Relaxed structures from a DFT study of IrO(CH2CHCHCH2) adsorbed on Ir(211)

They can include metastable forms and reference structures, such as a clean host or a free molecule. Learned potentials proposed many of the starting structures, and made any amorphous part.

A slab (C4H6Ir73O), relaxed in rev-vdW-DF2 with the first 36 atoms held:
84
Lattice="10.5678 0 0 -2.1136 10.3543 0 0 0 25" pbc="T T F"
Ir 9.511 0.863 6
Ir 7.397 2.589 6
Ir 5.284 4.314 6
Ir 3.17 6.04 6
Ir 1.057 7.766 6
Ir -1.057 9.492 6
Ir 3.523 0 6.788
Ir 1.409 1.726 6.788
Ir -0.705 3.451 6.788
Ir 7.75 5.177 6.788
Ir 5.636 6.903 6.788
Ir 3.523 8.629 6.788
Ir 5.988 0.863 7.575
Ir 3.875 2.589 7.575
Ir 1.761 4.314 7.575
Ir -0.352 6.04 7.575
Ir 8.102 7.766 7.575
Ir 5.988 9.492 7.575
Ir 0 0 8.363
Ir 8.454 1.726 8.363
Ir 6.341 3.451 8.363
Ir 4.227 5.177 8.363
Ir 2.114 6.903 8.363
Ir 0 8.629 8.363
Ir 2.466 0.863 9.151
Ir 0.352 2.589 9.151
Ir 8.806 4.314 9.151
Ir 6.693 6.04 9.151
Ir 4.579 7.766 9.151
Ir 2.466 9.492 9.151
Ir 7.045 0 9.938
Ir 4.932 1.726 9.938
Ir 2.818 3.451 9.938
Ir 0.705 5.177 9.938
Ir -1.409 6.903 9.938
Ir 7.045 8.629 9.938
Ir 9.492 0.849 10.713
Ir 7.379 2.57 10.72
Ir 5.272 4.291 10.713
Ir 3.153 6.023 10.725
Ir 1.04 7.751 10.709
Ir -1.074 9.48 10.693
Ir 1.393 1.711 11.452
Ir 9.844 3.427 11.457
Ir 7.735 5.153 11.46
Ir 5.627 6.881 11.452
Ir 3.485 8.607 11.497
Ir 1.4 10.325 11.488
Ir 5.967 0.844 12.272
Ir 3.858 2.61 12.28
Ir 1.765 4.32 12.285
Ir -0.338 6.031 12.26
Ir 8.122 7.765 12.266
Ir 5.996 9.499 12.254
Ir 0 0.002 13.127
Ir 8.452 1.735 13.145
Ir 4.236 5.184 13.112
Ir 2.144 6.872 13.096
Ir -0.043 8.666 13.079
Ir 6.354 3.466 13.156
Ir 2.446 0.882 13.78
Ir 0.33 2.536 13.756
Ir 8.793 4.304 13.771
Ir 6.677 6.032 13.774
Ir 4.633 7.755 13.786
Ir 2.475 9.511 13.951
Ir 4.901 1.709 14.501
Ir -1.396 6.899 14.537
Ir 7.02 8.56 14.507
Ir 4.94 10.304 14.507
Ir 2.798 3.407 14.582
Ir 0.616 5.101 14.593
Ir 1.008 7.602 15.298
O 2.181 8.963 15.889
C 3.315 4.152 16.523
H 3.727 5.164 16.456
C 1.902 3.981 16.664
C 0.881 5.034 16.722
H 1.544 2.992 16.97
H 3.968 3.433 17.024
H -0.079 4.668 17.105
C 1.188 6.449 17.068
H 2.223 6.629 17.397
H 0.472 6.879 17.784

A slab (C4H6Ir73O), relaxed in rev-vdW-DF2 with the first 36 atoms held:
84
Lattice="10.5678 0 0 -2.1136 10.3543 0 0 0 25" pbc="T T F"
Ir 9.511 0.863 6
Ir 7.397 2.589 6
Ir 5.284 4.314 6
Ir 3.17 6.04 6
Ir 1.057 7.766 6
Ir -1.057 9.492 6
Ir 3.523 0 6.788
Ir 1.409 1.726 6.788
Ir -0.705 3.451 6.788
Ir 7.75 5.177 6.788
Ir 5.636 6.903 6.788
Ir 3.523 8.629 6.788
Ir 5.988 0.863 7.575
Ir 3.875 2.589 7.575
Ir 1.761 4.314 7.575
Ir -0.352 6.04 7.575
Ir 8.102 7.766 7.575
Ir 5.988 9.492 7.575
Ir 0 0 8.363
Ir 8.454 1.726 8.363
Ir 6.341 3.451 8.363
Ir 4.227 5.177 8.363
Ir 2.114 6.903 8.363
Ir 0 8.629 8.363
Ir 2.466 0.863 9.151
Ir 0.352 2.589 9.151
Ir 8.806 4.314 9.151
Ir 6.693 6.04 9.151
Ir 4.579 7.766 9.151
Ir 2.466 9.492 9.151
Ir 7.045 0 9.938
Ir 4.932 1.726 9.938
Ir 2.818 3.451 9.938
Ir 0.705 5.177 9.938
Ir -1.409 6.903 9.938
Ir 7.045 8.629 9.938
Ir 9.496 0.847 10.713
Ir 7.383 2.573 10.715
Ir 5.272 4.293 10.715
Ir 3.152 6.026 10.729
Ir 1.04 7.75 10.724
Ir -1.072 9.475 10.7
Ir 1.394 1.705 11.446
Ir 9.841 3.427 11.457
Ir 7.733 5.151 11.46
Ir 5.621 6.876 11.453
Ir 3.487 8.609 11.496
Ir 1.396 10.321 11.486
Ir 5.975 0.851 12.261
Ir 3.879 2.607 12.258
Ir 1.755 4.32 12.274
Ir -0.351 6.033 12.254
Ir 8.121 7.76 12.268
Ir 6 9.497 12.252
Ir 8.459 1.731 13.145
Ir 4.219 5.174 13.132
Ir 2.133 6.887 13.124
Ir -0.006 8.641 13.146
Ir -2.104 10.34 13.124
Ir 6.349 3.458 13.151
Ir 2.448 0.893 13.779
Ir 0.336 2.524 13.753
Ir 8.788 4.296 13.769
Ir 6.672 6.024 13.779
Ir 4.622 7.752 13.784
Ir 2.482 9.532 13.866
Ir 4.904 1.723 14.507
Ir 9.13 6.875 14.533
Ir 7.008 8.556 14.504
Ir 4.94 10.307 14.505
Ir 2.735 3.381 14.568
Ir 0.647 5.066 14.57
Ir 0.928 7.511 15.446
O 2.074 9.038 15.727
C 2.479 4.193 16.521
C 1.065 4.655 16.633
H 3.234 4.979 16.66
H 0.362 3.868 16.933
C 0.661 5.988 17.112
H 2.704 3.318 17.154
H -0.382 6.047 17.439
C 1.51 7.076 17.45
H 2.596 6.955 17.468
H 1.124 7.859 18.109

A slab (C4H6Ir73O), relaxed in rev-vdW-DF2 with the first 36 atoms held:
84
Lattice="10.5678 0 0 -2.1136 10.3543 0 0 0 25" pbc="T T F"
Ir 9.511 0.863 6
Ir 7.397 2.589 6
Ir 5.284 4.314 6
Ir 3.17 6.04 6
Ir 1.057 7.766 6
Ir -1.057 9.492 6
Ir 3.523 0 6.788
Ir 1.409 1.726 6.788
Ir -0.705 3.451 6.788
Ir 7.75 5.177 6.788
Ir 5.636 6.903 6.788
Ir 3.523 8.629 6.788
Ir 5.988 0.863 7.575
Ir 3.875 2.589 7.575
Ir 1.761 4.314 7.575
Ir -0.352 6.04 7.575
Ir 8.102 7.766 7.575
Ir 5.988 9.492 7.575
Ir 0 0 8.363
Ir 8.454 1.726 8.363
Ir 6.341 3.451 8.363
Ir 4.227 5.177 8.363
Ir 2.114 6.903 8.363
Ir 0 8.629 8.363
Ir 2.466 0.863 9.151
Ir 0.352 2.589 9.151
Ir 8.806 4.314 9.151
Ir 6.693 6.04 9.151
Ir 4.579 7.766 9.151
Ir 2.466 9.492 9.151
Ir 7.045 0 9.938
Ir 4.932 1.726 9.938
Ir 2.818 3.451 9.938
Ir 0.705 5.177 9.938
Ir -1.409 6.903 9.938
Ir 7.045 8.629 9.938
Ir 9.5 0.832 10.705
Ir 7.373 2.572 10.709
Ir 5.263 4.304 10.703
Ir 3.148 6.029 10.713
Ir 1.046 7.754 10.721
Ir -1.07 9.468 10.72
Ir 5.615 6.889 11.448
Ir 1.401 1.701 11.455
Ir 9.835 3.424 11.467
Ir 7.732 5.154 11.456
Ir 3.506 8.61 11.457
Ir 1.393 10.329 11.468
Ir 3.893 2.592 12.248
Ir 5.998 0.855 12.26
Ir 1.753 4.339 12.257
Ir -0.361 6.056 12.291
Ir 8.13 7.757 12.293
Ir 5.993 9.495 12.287
Ir 8.49 1.708 13.081
Ir 6.322 3.489 13.133
Ir 4.217 5.185 13.131
Ir 2.108 6.921 13.147
Ir 0.007 8.636 13.136
Ir -2.091 10.35 13.131
Ir 6.617 6.056 13.742
Ir 2.475 0.866 13.786
Ir 0.375 2.552 13.782
Ir 8.818 4.238 13.78
Ir 4.551 7.778 13.783
Ir 2.479 9.513 13.802
Ir 4.883 1.756 14.532
Ir 2.766 3.397 14.495
Ir 0.681 5.069 14.498
Ir 6.99 8.551 14.501
Ir 9.002 6.725 14.649
Ir 4.914 10.311 14.607
Ir 7.384 2.635 15.379
O 7.502 0.847 16.222
H 6.484 5.091 16.34
C 7.446 4.591 16.516
C 8.629 5.505 16.489
C 8.526 6.919 16.732
H -1.004 5.021 16.798
H 7.535 7.34 16.945
H -1.221 7.425 17.248
C 7.435 3.419 17.342
H 8.358 3.113 17.847
H 6.515 3.137 17.863

A slab (C4H6Ir73O), relaxed in rev-vdW-DF2 with the first 36 atoms held:
84
Lattice="10.5678 0 0 -2.1136 10.3543 0 0 0 25" pbc="T T F"
Ir 9.511 0.863 6
Ir 7.397 2.589 6
Ir 5.284 4.314 6
Ir 3.17 6.04 6
Ir 1.057 7.766 6
Ir -1.057 9.492 6
Ir 3.523 0 6.788
Ir 1.409 1.726 6.788
Ir -0.705 3.451 6.788
Ir 7.75 5.177 6.788
Ir 5.636 6.903 6.788
Ir 3.523 8.629 6.788
Ir 5.988 0.863 7.575
Ir 3.875 2.589 7.575
Ir 1.761 4.314 7.575
Ir -0.352 6.04 7.575
Ir 8.102 7.766 7.575
Ir 5.988 9.492 7.575
Ir 0 0 8.363
Ir 8.454 1.726 8.363
Ir 6.341 3.451 8.363
Ir 4.227 5.177 8.363
Ir 2.114 6.903 8.363
Ir 0 8.629 8.363
Ir 2.466 0.863 9.151
Ir 0.352 2.589 9.151
Ir 8.806 4.314 9.151
Ir 6.693 6.04 9.151
Ir 4.579 7.766 9.151
Ir 2.466 9.492 9.151
Ir 7.045 0 9.938
Ir 4.932 1.726 9.938
Ir 2.818 3.451 9.938
Ir 0.705 5.177 9.938
Ir -1.409 6.903 9.938
Ir 7.045 8.629 9.938
Ir 9.496 0.835 10.71
Ir 7.374 2.573 10.706
Ir 5.264 4.304 10.7
Ir 3.149 6.03 10.714
Ir 1.046 7.754 10.722
Ir -1.071 9.468 10.718
Ir 1.399 1.701 11.456
Ir 9.837 3.429 11.465
Ir 7.73 5.153 11.463
Ir 5.614 6.888 11.458
Ir 3.507 8.61 11.456
Ir 1.391 10.327 11.468
Ir 3.891 2.591 12.247
Ir 5.994 0.847 12.26
Ir 1.754 4.34 12.258
Ir -0.36 6.056 12.28
Ir 8.126 7.758 12.285
Ir 5.991 9.497 12.288
Ir 0.014 0.001 13.123
Ir 8.498 1.721 13.071
Ir 6.319 3.49 13.129
Ir 4.226 5.181 13.125
Ir 2.116 6.915 13.15
Ir -0.001 8.632 13.154
Ir 2.471 0.859 13.782
Ir 0.378 2.561 13.783
Ir 8.796 4.253 13.805
Ir 6.642 6.05 13.768
Ir 4.554 7.778 13.783
Ir 2.468 9.501 13.797
Ir 4.878 1.746 14.525
Ir 2.766 3.391 14.494
Ir 0.681 5.07 14.496
Ir 6.986 8.563 14.499
Ir 9.066 6.795 14.616
Ir 4.903 10.283 14.64
Ir 7.368 2.504 15.294
O 7.397 0.836 16.31
H 6.792 5.53 16.587
C 8.833 7.366 16.646
C 7.771 5.056 16.741
C 8.916 5.917 16.667
H 7.868 7.827 16.906
H -0.695 5.465 16.957
H -0.872 7.929 17.012
C 7.783 3.679 17.091
H 8.725 3.277 17.483
H 6.892 3.341 17.64

A slab (C4H6Ir73O), relaxed in rev-vdW-DF2 with the first 36 atoms held:
84
Lattice="10.5678 0 0 -2.1136 10.3543 0 0 0 25" pbc="T T F"
Ir 9.511 0.863 6
Ir 7.397 2.589 6
Ir 5.284 4.314 6
Ir 3.17 6.04 6
Ir 1.057 7.766 6
Ir -1.057 9.492 6
Ir 3.523 0 6.788
Ir 1.409 1.726 6.788
Ir -0.705 3.451 6.788
Ir 7.75 5.177 6.788
Ir 5.636 6.903 6.788
Ir 3.523 8.629 6.788
Ir 5.988 0.863 7.575
Ir 3.875 2.589 7.575
Ir 1.761 4.314 7.575
Ir -0.352 6.04 7.575
Ir 8.102 7.766 7.575
Ir 5.988 9.492 7.575
Ir 0 0 8.363
Ir 8.454 1.726 8.363
Ir 6.341 3.451 8.363
Ir 4.227 5.177 8.363
Ir 2.114 6.903 8.363
Ir 0 8.629 8.363
Ir 2.466 0.863 9.151
Ir 0.352 2.589 9.151
Ir 8.806 4.314 9.151
Ir 6.693 6.04 9.151
Ir 4.579 7.766 9.151
Ir 2.466 9.492 9.151
Ir 7.045 0 9.938
Ir 4.932 1.726 9.938
Ir 2.818 3.451 9.938
Ir 0.705 5.177 9.938
Ir -1.409 6.903 9.938
Ir 7.045 8.629 9.938
Ir 9.497 0.843 10.714
Ir 7.38 2.574 10.72
Ir 5.272 4.293 10.71
Ir 3.154 6.024 10.73
Ir 1.044 7.756 10.713
Ir -1.079 9.479 10.703
Ir 1.386 1.71 11.456
Ir 9.839 3.429 11.457
Ir 7.736 5.152 11.457
Ir 5.628 6.883 11.456
Ir 3.493 8.621 11.494
Ir 1.396 10.323 11.491
Ir 3.881 2.588 12.249
Ir -0.353 6.033 12.241
Ir 5.99 0.856 12.263
Ir 1.749 4.341 12.277
Ir 8.123 7.754 12.277
Ir 5.995 9.501 12.261
Ir 0.004 0.001 13.119
Ir 8.456 1.708 13.141
Ir 4.231 5.178 13.123
Ir 2.165 6.902 13.089
Ir -0.002 8.663 13.108
Ir 6.342 3.451 13.166
Ir 2.444 0.878 13.79
Ir 0.345 2.578 13.771
Ir 8.764 4.266 13.765
Ir 6.688 6.016 13.773
Ir 4.631 7.748 13.777
Ir 2.43 9.471 14.124
Ir 4.842 1.744 14.489
Ir 2.747 3.396 14.499
Ir 7.031 8.539 14.501
Ir 0.653 5.057 14.614
Ir 9.124 6.89 14.59
Ir 4.916 10.287 14.551
Ir 0.955 7.628 15.304
O -0.272 6.123 16.085
H 3.449 6.925 16.229
C 2.748 9.652 16.322
C 4.235 9.8 16.471
H 4.326 0.224 16.585
C 2.508 7.142 16.747
C 2.058 8.477 16.919
H 4.726 8.896 16.855
H 6.628 0.327 17.076
H 2.16 6.365 17.431
H 1.34 8.69 17.724

A slab (C4H6Ir73O), relaxed in rev-vdW-DF2 with the first 36 atoms held:
84
Lattice="10.5678 0 0 -2.1136 10.3543 0 0 0 25" pbc="T T F"
Ir 9.511 0.863 6
Ir 7.397 2.589 6
Ir 5.284 4.314 6
Ir 3.17 6.04 6
Ir 1.057 7.766 6
Ir -1.057 9.492 6
Ir 3.523 0 6.788
Ir 1.409 1.726 6.788
Ir -0.705 3.451 6.788
Ir 7.75 5.177 6.788
Ir 5.636 6.903 6.788
Ir 3.523 8.629 6.788
Ir 5.988 0.863 7.575
Ir 3.875 2.589 7.575
Ir 1.761 4.314 7.575
Ir -0.352 6.04 7.575
Ir 8.102 7.766 7.575
Ir 5.988 9.492 7.575
Ir 0 0 8.363
Ir 8.454 1.726 8.363
Ir 6.341 3.451 8.363
Ir 4.227 5.177 8.363
Ir 2.114 6.903 8.363
Ir 0 8.629 8.363
Ir 2.466 0.863 9.151
Ir 0.352 2.589 9.151
Ir 8.806 4.314 9.151
Ir 6.693 6.04 9.151
Ir 4.579 7.766 9.151
Ir 2.466 9.492 9.151
Ir 7.045 0 9.938
Ir 4.932 1.726 9.938
Ir 2.818 3.451 9.938
Ir 0.705 5.177 9.938
Ir -1.409 6.903 9.938
Ir 7.045 8.629 9.938
Ir 9.482 0.85 10.695
Ir 7.38 2.575 10.716
Ir 5.275 4.303 10.712
Ir 3.164 6.016 10.719
Ir 1.046 7.743 10.703
Ir -1.07 9.468 10.707
Ir 1.394 1.694 11.471
Ir 9.846 3.433 11.463
Ir 7.728 5.162 11.463
Ir 5.625 6.882 11.463
Ir 3.506 8.6 11.461
Ir 1.382 10.33 11.472
Ir 5.998 0.872 12.255
Ir 3.873 2.592 12.256
Ir 1.781 4.325 12.27
Ir -0.346 6.056 12.258
Ir 8.102 7.763 12.283
Ir 6.006 9.492 12.275
Ir -0.005 0.031 13.062
Ir 8.458 1.732 13.12
Ir 6.345 3.458 13.149
Ir 2.111 6.897 13.111
Ir 0.03 8.619 13.128
Ir 4.236 5.181 13.15
Ir 0.348 2.586 13.788
Ir 8.789 4.308 13.775
Ir 6.696 6.04 13.801
Ir 4.58 7.758 13.782
Ir 2.48 9.473 13.773
Ir 2.435 0.818 13.88
Ir 4.878 1.642 14.498
Ir 2.777 3.354 14.503
Ir 0.638 5.072 14.537
Ir 4.845 10.315 14.502
Ir -1.355 6.82 14.603
Ir 6.95 8.6 14.6
Ir -1.186 9.457 15.327
H 1.267 8.501 16.162
O 7.635 9.279 16.244
C 0.796 5.889 16.461
C -0.239 6.956 16.496
C 0.246 8.354 16.537
H 1.826 6.245 16.607
H 0.571 5.034 17.117
H -1.095 6.76 17.165
C -0.337 9.403 17.303
H 0.267 10.289 17.515
H -1.14 9.187 18.012
